Relaxed structures: Fm-3m Cu(111) on P63/mmc Li3As(10-10)

6 cells of Cu(111) on 1 of Li3As(10-10), with [1-21] along [1-210]; the film is strained by +2.3% and −0.6% in the plane and −0.4% along its normal. The learned potential PET-MAD placed the film on the substrate, for up to three pairs of terminations. DFT then relaxed up to 6 Å on each side of the interface, with the rest of the substrate held and the rest of the film rigid, and the same atoms of each slab alone.

The interface (12 As, 36 Cu and 36 Li atoms), relaxed in r2SCAN+rVV10:
84
Lattice="4.3449 0 0 0 7.748 0 0 0 48" pbc="T T F"
Li 0.007 5.811 7.178
As 2.178 5.806 8.426
Li 2.175 0.576 8.485
Li 2.17 3.29 8.486
As 0.002 1.934 9.502
Li 4.341 4.53 9.642
Li 0.003 7.086 9.646
Li 2.173 1.93 10.848
Li 2.174 5.807 10.9
Li 4.343 0.654 12.11
Li 4.344 3.219 12.107
As 0.002 5.811 12.135
As 2.172 1.937 13.352
Li 2.172 4.527 13.352
Li 2.172 7.095 13.352
Li 0 1.937 14.606
Li 0 5.811 14.606
Li 2.172 0.653 15.861
Li 2.172 3.221 15.861
As 2.172 5.811 15.861
As 0 1.937 17.115
Li 0 4.527 17.115
Li 0 7.095 17.115
Li 2.172 1.937 18.369
Li 2.172 5.811 18.369
Li 0 0.653 19.623
Li 0 3.221 19.623
As 0 5.811 19.623
As 2.172 1.937 20.878
Li 2.172 4.527 20.878
Li 2.172 7.095 20.878
Li 0 1.937 22.132
Li 0 5.811 22.132
Li 2.172 0.653 23.386
Li 2.172 3.221 23.386
As 2.172 5.811 23.386
Li 4.342 4.566 24.47
As 4.342 1.927 24.576
Li 4.34 7.119 24.811
Li 2.165 5.656 25.903
Li 2.168 1.561 25.96
Li 4.336 3.164 26.674
As 4.335 5.733 27.239
Li 4.34 0.624 28.246
Li 2.165 4.631 28.418
Li 2.157 7.032 28.445
As 2.169 2.037 28.536
Li 4.33 3.515 28.923
Cu 1.523 0.655 30.656
Cu 3.686 1.936 30.764
Cu 1.578 3.287 30.751
Cu 1.532 5.844 30.786
Cu 3.7 7.106 30.774
Cu 3.698 4.619 30.914
Cu 3.019 0.681 32.796
Cu 0.859 1.967 32.763
Cu 3.043 3.245 32.835
Cu 0.888 4.538 32.818
Cu 0.859 7.166 32.773
Cu 3.025 5.875 32.869
Cu 0.185 0.689 34.837
Cu 2.356 1.97 34.842
Cu 0.209 5.854 34.824
Cu 0.197 3.259 34.852
Cu 2.376 4.552 34.858
Cu 2.36 7.154 34.854
Cu 1.657 0.685 36.883
Cu 3.83 1.976 36.883
Cu 1.657 3.267 36.883
Cu 3.83 4.559 36.883
Cu 1.657 5.85 36.883
Cu 3.83 7.141 36.883
Cu 3.123 0.68 38.905
Cu 0.951 1.971 38.905
Cu 3.123 3.262 38.905
Cu 0.951 4.554 38.905
Cu 3.123 5.845 38.905
Cu 0.951 7.136 38.905
Cu 0.249 0.68 40.918
Cu 2.422 1.971 40.918
Cu 0.249 3.263 40.918
Cu 2.422 4.554 40.918
Cu 0.249 5.845 40.918
Cu 2.422 7.137 40.918

The slab of P63/mmc Li3As(10-10) alone (12 As and 36 Li atoms), relaxed in r2SCAN+rVV10:
48
Lattice="4.3449 0 0 0 7.748 0 0 0 35.84" pbc="T T F"
Li 0.007 5.811 6.729
Li 2.175 0.576 8.036
Li 2.17 3.29 8.036
As 2.178 5.806 7.976
As 0.002 1.934 9.052
Li 4.341 4.53 9.193
Li 0.003 7.086 9.197
Li 2.173 1.93 10.399
Li 2.174 5.807 10.45
Li 4.343 0.654 11.66
Li 4.344 3.219 11.658
As 0.002 5.811 11.685
As 2.172 1.937 12.903
Li 2.172 4.527 12.903
Li 2.172 7.095 12.903
Li 0 1.937 14.157
Li 0 5.811 14.157
Li 2.172 0.653 15.411
Li 2.172 3.221 15.411
As 2.172 5.811 15.411
As 0 1.937 16.665
Li 0 4.527 16.665
Li 0 7.095 16.665
Li 2.172 1.937 17.92
Li 2.172 5.811 17.92
Li 0 0.653 19.174
Li 0 3.221 19.174
As 0 5.811 19.174
As 2.172 1.937 20.428
Li 2.172 4.527 20.428
Li 2.172 7.095 20.428
Li 0 1.937 21.683
Li 0 5.811 21.683
Li 2.172 0.653 22.937
Li 2.172 3.221 22.937
As 2.172 5.811 22.937
As 4.344 1.937 24.168
Li 0.001 4.531 24.195
Li 0 7.092 24.183
Li 2.171 1.943 25.41
Li 2.173 5.821 25.457
Li 4.342 0.662 26.65
Li 0.001 3.215 26.666
As 0 5.813 26.81
Li 2.174 4.461 27.819
Li 2.17 7.168 27.824
As 2.172 1.94 27.899
Li 0 1.93 29.13

The strained slab of Fm-3m Cu(111) alone (36 Cu atoms), relaxed in r2SCAN+rVV10:
36
Lattice="4.3449 0 0 0 7.748 0 0 0 24" pbc="T T F"
Cu 1.538 0.682 6.923
Cu 3.71 1.973 6.924
Cu 1.538 3.265 6.923
Cu 3.71 4.556 6.924
Cu 1.538 5.848 6.923
Cu 3.71 7.139 6.924
Cu 3.032 0.682 8.941
Cu 0.86 1.973 8.941
Cu 3.032 3.265 8.941
Cu 0.86 4.556 8.941
Cu 3.032 5.847 8.941
Cu 0.86 7.139 8.941
Cu 0.205 0.682 10.98
Cu 2.377 1.973 10.98
Cu 0.204 3.265 10.98
Cu 2.377 4.556 10.98
Cu 0.204 5.847 10.98
Cu 2.377 7.139 10.98
Cu 1.659 0.682 13.012
Cu 3.832 1.973 13.012
Cu 1.659 3.265 13.012
Cu 3.832 4.556 13.012
Cu 1.659 5.847 13.012
Cu 3.832 7.139 13.012
Cu 3.125 0.677 15.034
Cu 0.953 1.968 15.034
Cu 3.125 3.26 15.034
Cu 0.953 4.551 15.034
Cu 3.125 5.842 15.034
Cu 0.953 7.134 15.034
Cu 0.251 0.677 17.047
Cu 2.424 1.969 17.047
Cu 0.251 3.26 17.047
Cu 2.424 4.551 17.047
Cu 0.251 5.843 17.047
Cu 2.424 7.134 17.047
